Relaxed structures: Fd-3m SrPd2(111) on Pm-3m ScPd3(111)

1 cell of SrPd2(111) on 1 of ScPd3(111), with [01-1] along [10-1]; the film is strained by +1.2% and +1.2% in the plane and −0.9% along its normal. The learned potential PET-MAD placed the film on the substrate, for up to three pairs of terminations. DFT then relaxed up to 6 Å on each side of the interface, with the rest of the substrate held and the rest of the film rigid, and the same atoms of each slab alone.

The interface (30 Pd, 6 Sc and 6 Sr atoms), relaxed in r2SCAN+rVV10:
42
Lattice="5.6084 0 0 -2.8042 4.857 0 0 0 40.32" pbc="T T F"
Pd -0.003 1.642 7.1
Pd -1.388 4.039 7.101
Pd 1.379 4.04 7.103
Sc 2.801 1.623 7.176
Sc -0.006 3.239 9.334
Pd 1.398 0.812 9.363
Pd 4.206 0.811 9.363
Pd 2.8 3.243 9.363
Sc 0 0 11.64
Pd 2.804 0 11.64
Pd -1.402 2.429 11.64
Pd 1.402 2.429 11.64
Pd 0 1.619 13.93
Sc 2.804 1.619 13.93
Pd -1.402 4.048 13.93
Pd 1.402 4.048 13.93
Pd 1.399 0.805 16.221
Pd 4.213 0.805 16.223
Sc 0.001 3.237 16.178
Pd 2.806 3.242 16.221
Sc 5.603 0 18.468
Pd -1.397 2.439 18.471
Pd 1.386 2.437 18.467
Pd -0.008 4.845 18.471
Pd -0.008 3.24 20.651
Sr 2.793 1.623 21.018
Pd -0.01 1.606 22.811
Pd -1.424 4.057 22.814
Pd 1.405 4.058 22.811
Sr 2.791 1.624 24.422
Pd 5.592 0.006 25.042
Sr -0.015 3.244 25.525
Pd 1.379 0.819 27.243
Pd 4.184 0.82 27.244
Pd 2.787 3.248 27.247
Sr -0.021 3.243 28.928
Pd 2.783 1.629 29.477
Sr 5.586 0.008 29.961
Pd 1.364 2.445 31.698
Pd 4.195 2.444 31.696
Pd -0.022 4.851 31.696
Sr 5.585 0.01 33.285

The strained slab of Fd-3m SrPd2(111) alone (12 Pd and 6 Sr atoms), relaxed in r2SCAN+rVV10:
18
Lattice="5.6084 0 0 -2.8042 4.857 0 0 0 25.6" pbc="T T F"
Pd 0.004 3.235 6.484
Sr 2.802 1.612 6.734
Pd -0.002 1.6 8.606
Pd -1.416 4.053 8.606
Pd 1.416 4.055 8.606
Sr 2.8 1.619 10.225
Pd 5.605 0 10.829
Sr -0.001 3.236 11.327
Pd 1.4 0.808 13.041
Pd 4.204 0.809 13.041
Pd 2.808 3.237 13.045
Sr 0 3.233 14.726
Pd 2.804 1.618 15.275
Sr 2.802 4.854 15.759
Pd -1.393 2.434 17.494
Pd 1.385 2.434 17.496
Pd -0.001 4.84 17.494
Sr 5.605 0 19.083

The interface (30 Pd, 6 Sc and 6 Sr atoms), relaxed in r2SCAN+rVV10:
42
Lattice="5.6084 0 0 -2.8042 4.857 0 0 0 38.4" pbc="T T F"
Pd -0.003 1.642 6.564
Sc 2.801 1.623 6.639
Pd -1.388 4.039 6.564
Pd 1.379 4.04 6.566
Pd 1.398 0.812 8.827
Pd 4.206 0.811 8.827
Sc -0.006 3.239 8.798
Pd 2.8 3.243 8.827
Sc 0 0 11.104
Pd 2.804 0 11.104
Pd -1.402 2.429 11.104
Pd 1.402 2.429 11.104
Pd 0 1.619 13.394
Sc 2.804 1.619 13.394
Pd -1.402 4.048 13.394
Pd 1.402 4.048 13.394
Sc -0.002 3.238 15.597
Pd 1.387 0.806 15.688
Pd 4.214 0.805 15.69
Pd 2.8 3.253 15.689
Pd -1.351 2.467 17.883
Pd 1.335 2.466 17.888
Pd -0.009 4.793 17.879
Sc 5.601 0.003 18.131
Sr 2.802 1.614 20.018
Pd -0.001 1.613 20.741
Pd -1.407 4.049 20.747
Pd 1.412 4.053 20.752
Sr 2.822 1.637 22.921
Pd 0.017 0.011 23.063
Sr 0.017 3.252 23.598
Pd 1.413 0.826 25.38
Pd 4.218 0.827 25.381
Pd 2.821 3.255 25.384
Sr 0.016 3.251 27.07
Pd 2.817 1.635 27.585
Sr 0.014 0.015 28.172
Pd 2.819 0.026 29.778
Pd -1.397 2.44 29.778
Pd 1.424 2.441 29.782
Sr 0.016 0.014 31.65
Pd 0.009 3.258 31.9

The strained slab of Fd-3m SrPd2(111) alone (12 Pd and 6 Sr atoms), relaxed in r2SCAN+rVV10:
18
Lattice="5.6084 0 0 -2.8042 4.857 0 0 0 25.6" pbc="T T F"
Sr 2.813 1.646 6.497
Pd 0.009 1.653 8.101
Pd -1.383 4.07 8.095
Pd 1.406 4.071 8.101
Sr 2.817 1.645 9.839
Pd 0.014 0.024 10.319
Sr 0.015 3.262 10.873
Pd 1.417 0.834 12.559
Pd 4.221 0.835 12.56
Pd 2.825 3.263 12.563
Sr 0.02 3.259 14.249
Pd 2.821 1.643 14.764
Sr 0.018 0.022 15.351
Pd 2.823 0.034 16.958
Pd -1.393 2.448 16.958
Pd 1.427 2.449 16.962
Sr 0.019 0.022 18.829
Pd 0.012 3.266 19.08
